Relaxed structures: Im-3m W(110) on Fd-3m ZnAl2O4(110)

6 cells of W(110) on 1 of ZnAl2O4(110), with [1-1-1] along [1-10]; the film is strained by +4.2% and +4.2% in the plane and −3.0% along its normal. The learned potential PET-MAD placed the film on the substrate, for up to three pairs of terminations. DFT then relaxed up to 6 Å on each side of the interface, with the rest of the substrate held and the rest of the film rigid, and the same atoms of each slab alone.

The interface (Al28O56W36Zn14), relaxed in r2SCAN+rVV10:
134
Lattice="5.7 0 0 0 8.0611 0 0 0 46.08" pbc="T T F"
O 2.866 4.608 6.82
O 2.851 1.198 7.303
Al 2.853 3.015 7.351
Zn 2.852 5.989 8.129
Al 1.566 0.882 8.645
Al 4.135 0.881 8.65
O 1.526 2.832 8.577
O 4.173 2.827 8.584
O 1.37 7.19 8.574
O 4.332 7.191 8.577
Zn 5.697 3.913 8.709
O 0.002 0.923 9.635
Al 0.001 7.003 9.777
O 2.848 1.16 9.926
Al 2.848 3.041 10.044
O 2.85 4.896 10.082
O 0 5.151 10.083
Zn 0 1.968 11.348
O 1.558 3.135 11.389
O 4.139 3.135 11.39
Al 1.438 5.068 11.357
Al 4.261 5.068 11.356
O 1.243 6.94 11.361
O 4.456 6.94 11.362
Zn 2.85 7.971 11.428
O 2.85 4.924 12.626
O 0 5.153 12.626
Al 2.85 3.023 12.788
Al 0 7.053 12.788
O 0 0.893 12.95
O 2.85 1.122 12.95
Al 1.425 1.008 14.213
Al 4.275 1.008 14.213
O 1.587 2.908 14.213
O 4.113 2.908 14.213
Zn 0 4.03 14.213
Zn 2.85 6.046 14.213
O 1.263 7.168 14.213
O 4.437 7.168 14.213
O 0 0.893 15.476
O 2.85 1.122 15.476
Al 2.85 3.023 15.638
Al 0 7.053 15.638
O 2.85 4.924 15.8
O 0 5.153 15.8
Zn 2.85 0 17.063
Zn 0 2.015 17.063
O 1.587 3.137 17.063
O 4.113 3.137 17.063
Al 1.425 5.038 17.063
Al 4.275 5.038 17.063
O 1.263 6.939 17.063
O 4.437 6.939 17.063
O 2.85 4.924 18.326
O 0 5.153 18.326
Al 2.85 3.023 18.488
Al 0 7.053 18.488
O 0 0.893 18.65
O 2.85 1.122 18.65
Al 1.425 1.008 19.913
Al 4.275 1.008 19.913
O 1.587 2.908 19.913
O 4.113 2.908 19.913
Zn 0 4.03 19.913
Zn 2.85 6.046 19.913
O 1.263 7.168 19.913
O 4.437 7.168 19.913
O 0 0.893 21.176
O 2.85 1.122 21.176
Al 2.85 3.023 21.338
Al 0 7.053 21.338
O 2.85 4.924 21.5
O 0 5.153 21.5
O 1.578 3.127 22.715
O 4.133 3.129 22.718
Zn 2.851 7.997 22.707
Zn 0.003 1.999 22.776
Al 1.411 5.037 22.78
Al 4.294 5.034 22.778
O 1.249 6.926 22.772
O 4.452 6.926 22.812
O 2.854 4.898 24.008
Al 2.859 2.995 24.061
O 5.696 5.111 24.12
O 2.888 1.121 24.264
Al 0.022 6.995 24.322
O 5.69 0.932 24.42
O 1.526 2.863 25.433
Zn 2.941 6.207 25.427
Al 1.49 0.956 25.477
O 4.078 2.915 25.516
O 1.378 7.238 25.511
Al 4.24 0.997 25.565
O 4.486 7.266 25.704
Zn 5.67 4.12 25.987
Al 2.72 3.316 26.67
O 2.807 0.961 26.837
O 2.809 5.07 27.024
W 5.245 7.553 28.45
W 0.369 2.125 28.543
W 1.257 4.753 28.506
W 4.319 4.818 28.52
W 2.299 7.567 28.456
W 3.381 1.979 28.672
W 1.398 0.74 30.609
W 0.456 6.14 30.601
W 3.274 6.124 30.59
W 4.273 0.687 30.664
W 5.192 3.438 30.651
W 2.344 3.462 30.652
W 0.439 2.085 32.807
W 3.288 2.085 32.812
W 1.392 4.784 32.801
W 4.243 4.787 32.804
W 5.201 7.448 32.813
W 2.347 7.464 32.804
W 1.396 0.742 34.966
W 4.246 0.742 34.966
W 2.346 3.429 34.966
W 5.196 3.429 34.966
W 0.446 6.116 34.966
W 3.296 6.116 34.966
W 0.448 2.085 37.14
W 3.298 2.085 37.14
W 1.398 4.772 37.14
W 4.248 4.772 37.14
W 2.348 7.459 37.14
W 5.198 7.459 37.14
W 1.395 0.738 39.208
W 4.245 0.738 39.208
W 2.345 3.425 39.208
W 5.196 3.425 39.208
W 0.446 6.112 39.208
W 3.296 6.112 39.208

The strained slab of Im-3m W(110) alone (W36), relaxed in r2SCAN+rVV10:
36
Lattice="5.7 0 0 0 8.0611 0 0 0 24" pbc="T T F"
W 0.463 2.003 6.691
W 3.313 2.003 6.691
W 1.413 4.69 6.691
W 4.263 4.69 6.691
W 2.363 7.377 6.691
W 5.213 7.377 6.691
W 1.411 0.659 8.74
W 4.261 0.659 8.74
W 2.361 3.346 8.74
W 5.211 3.346 8.74
W 0.461 6.033 8.74
W 3.311 6.033 8.74
W 0.461 2.003 10.932
W 3.311 2.003 10.932
W 1.411 4.69 10.932
W 4.261 4.69 10.932
W 2.361 7.377 10.932
W 5.211 7.377 10.932
W 1.411 0.66 13.083
W 4.261 0.66 13.083
W 2.361 3.347 13.083
W 5.211 3.347 13.083
W 0.461 6.034 13.083
W 3.311 6.034 13.083
W 0.463 2.002 15.258
W 3.313 2.002 15.258
W 1.413 4.689 15.258
W 4.263 4.689 15.258
W 2.363 7.376 15.258
W 5.213 7.376 15.258
W 1.411 0.655 17.326
W 4.261 0.655 17.326
W 2.361 3.342 17.326
W 5.211 3.342 17.326
W 0.461 6.029 17.326
W 3.311 6.029 17.326
